Relaxed structures from a DFT study of one Cl atom on free-standing monolayer h-BN with a single B vacancy

They can include metastable forms, forms that only their symmetry keeps from distorting, and reference structures, such as a clean host or a free molecule. Many lattices were held, and may come from another functional. Learned potentials proposed many of the starting structures, and made any amorphous part.

A sheet (35 B, 1 Cl and 36 N atoms), relaxed in r2SCAN+rVV10:
72
Lattice="14.9898 0 0 -7.4949 12.9816 0 0 0 14" pbc="T T F"
N 0.023 1.582 5.823
N 6.136 12.171 5.824
B 12.484 0.006 5.98
N 12.489 1.443 6.033
B 13.731 2.166 5.981
N -1.255 3.618 6.044
N 3.734 12.258 6.042
B 9.985 0.002 6.092
N 9.988 1.445 6.115
B 11.239 2.165 6.092
N 11.237 3.608 6.116
B 0.001 4.326 6.12
B 12.485 4.332 6.094
N -2.502 5.773 6.138
N 0 5.769 6.147
B -1.25 6.491 6.144
N 2.498 10.096 6.144
B 1.248 10.818 6.14
B 3.748 10.817 6.116
N 1.243 12.261 6.134
B 7.491 0.001 6.191
N 7.49 1.444 6.221
B 1.262 2.144 6.23
B 8.74 2.165 6.183
N 1.251 3.604 6.203
N 8.74 3.608 6.219
B 9.989 4.329 6.184
N 2.497 5.769 6.245
N 9.989 5.772 6.223
B 1.248 6.49 6.19
B 11.239 6.493 6.194
N -3.75 7.935 6.229
N -1.25 7.933 6.163
N 1.249 7.933 6.176
N 3.747 7.934 6.243
B -2.499 8.654 6.211
B -0.001 8.654 6.164
B 2.498 8.654 6.188
N -0.001 10.097 6.162
N 4.999 10.095 6.199
B -1.249 10.818 6.21
B 6.269 10.817 6.228
N -1.253 12.261 6.227
B 4.997 0 6.323
B 6.241 2.164 6.299
N 3.744 3.601 6.333
N 6.243 3.606 6.307
B 2.498 4.325 6.269
B 4.993 4.326 6.315
B 7.492 4.328 6.278
N 4.995 5.77 6.3
N 7.493 5.771 6.308
B 3.746 6.491 6.268
B 6.245 6.493 6.315
B 8.741 6.494 6.3
N 6.247 7.938 6.332
B -4.997 8.653 6.324
B 4.998 8.655 6.266
N -2.497 10.095 6.255
N 4.992 1.441 6.369
B 3.739 2.16 6.416
N 8.742 7.937 6.37
B 7.494 8.663 6.415
N -4.99 10.094 6.41
B -3.74 10.813 6.369
N -3.742 12.256 6.411
N 2.487 1.431 6.524
N 7.499 10.111 6.522
B 2.532 -0.001 6.67
B -6.229 10.788 6.67
N -6.098 12.174 7.067
Cl -7.226 12.826 8.177

A sheet (35 B, 1 Cl and 36 N atoms), relaxed in r2SCAN+rVV10:
72
Lattice="14.9898 0 0 -7.4949 12.9816 0 0 0 14" pbc="T T F"
N -0.001 1.466 6.055
B -1.181 2.163 6.25
B 1.178 2.163 6.251
N -1.251 3.631 6.284
N 1.248 3.631 6.284
B -2.487 4.334 6.347
B -0.001 4.344 6.271
B 2.485 4.334 6.349
N -0.001 5.795 6.3
B -1.25 6.504 6.343
B 1.247 6.504 6.344
N 3.74 3.608 6.393
N 11.247 3.608 6.391
B 4.988 4.322 6.426
B 10 4.322 6.426
N -2.5 5.783 6.362
N 2.497 5.783 6.364
N 4.994 5.768 6.448
N 9.993 5.768 6.448
B -3.746 6.49 6.425
B 3.743 6.49 6.427
N -1.253 7.951 6.384
N 1.25 7.951 6.385
B -2.501 8.663 6.446
B -0.001 8.668 6.396
B 2.499 8.663 6.449
N -0.001 10.111 6.43
B 4.985 0.009 6.505
B 7.494 0.006 6.46
B 10.003 0.009 6.505
N 4.983 1.446 6.487
N 7.494 1.445 6.46
N 10.004 1.446 6.486
N 2.467 1.452 6.51
N 12.52 1.452 6.509
B 3.723 2.167 6.46
B 6.238 2.163 6.462
B 8.749 2.163 6.461
B 11.264 2.167 6.458
N 6.242 3.604 6.451
N 8.746 3.604 6.451
B 7.494 4.319 6.466
N 7.494 5.763 6.508
B 6.243 6.478 6.525
B 8.744 6.478 6.525
N -3.75 7.935 6.469
N 3.747 7.935 6.472
N -2.507 10.108 6.493
N 2.504 10.108 6.495
B -1.253 10.829 6.46
B 1.25 10.829 6.46
N -1.258 12.269 6.467
N 1.255 12.269 6.467
N 6.245 7.923 6.631
N 8.742 7.923 6.629
B 4.992 8.636 6.587
B 9.995 8.636 6.584
B -3.751 10.824 6.593
B 3.748 10.824 6.595
N -3.77 12.267 6.596
N 3.767 12.267 6.596
B 2.498 0.053 6.716
B 12.489 0.053 6.716
N -4.996 10.08 6.67
N 4.993 10.08 6.672
B 7.494 8.626 6.751
N 7.494 10.066 6.99
B 6.218 10.746 6.954
B 8.769 10.746 6.953
N -6.138 12.185 7.16
N 6.136 12.185 7.161
Cl 7.494 12.733 7.945

A sheet (35 B, 1 Cl and 36 N atoms), relaxed in r2SCAN+rVV10:
72
Lattice="14.9898 0 0 -7.4949 12.9816 0 0 0 14" pbc="T T F"
N 6.052 12.111 5.929
B 6.168 10.752 6.308
N 4.943 10.034 6.511
B 4.982 12.933 6.485
N 7.466 10.097 6.578
B 3.714 10.793 6.592
N 3.715 12.245 6.591
N 6.238 7.915 6.735
B 4.972 8.619 6.704
B 7.481 8.646 6.704
N 8.737 7.928 6.819
N 2.473 10.086 6.766
B 8.717 10.779 6.8
B 2.495 12.971 6.806
N 10.034 1.429 6.909
N 7.502 5.759 6.927
B 6.249 6.48 6.887
B 8.749 6.48 6.903
N 3.731 7.918 6.864
B 2.483 8.648 6.874
B 9.986 8.646 6.869
N -5.01 10.095 6.876
B 1.234 10.817 6.87
N 1.241 12.259 6.889
B 7.496 0.001 6.998
Cl 14.865 0.071 7
N 7.511 1.441 7.028
N 12.603 1.377 7
B 11.315 2.121 7.002
B 8.775 2.152 6.984
N 8.764 3.594 7.003
B 7.511 4.318 7.005
B 10.018 4.305 7.023
N 5.001 5.767 7.006
N 10.001 5.756 6.979
B 3.748 6.49 7.007
B 11.242 6.488 7.01
N -3.756 7.933 6.954
N 1.237 7.94 7.006
B -2.511 8.661 6.999
B -0.013 8.661 7.006
N -2.516 10.106 7.006
N -0.016 10.102 6.961
B -3.764 10.827 7.005
B -1.262 10.825 7.011
N -6.169 12.216 7.001
B 4.999 0.01 7.139
B 6.257 2.164 7.105
N 6.258 3.605 7.082
N 11.274 3.576 7.095
B 5.008 4.329 7.123
N -2.501 5.776 7.118
B -1.256 6.504 7.14
B 1.247 6.506 7.139
N -1.262 7.944 7.05
N -3.753 12.272 7.131
N -1.254 12.267 7.054
B 2.518 0.042 7.205
N 4.997 1.451 7.188
B -2.492 4.334 7.199
N -0.004 5.796 7.245
N 2.503 5.792 7.15
B 3.747 2.179 7.303
N 3.759 3.621 7.275
B 2.517 4.366 7.306
N 2.483 1.467 7.427
N -1.253 3.64 7.413
B 0.004 4.368 7.415
B -1.216 2.199 7.516
N 1.276 3.683 7.496
B 1.267 2.262 7.696
N 0.031 1.682 8.071
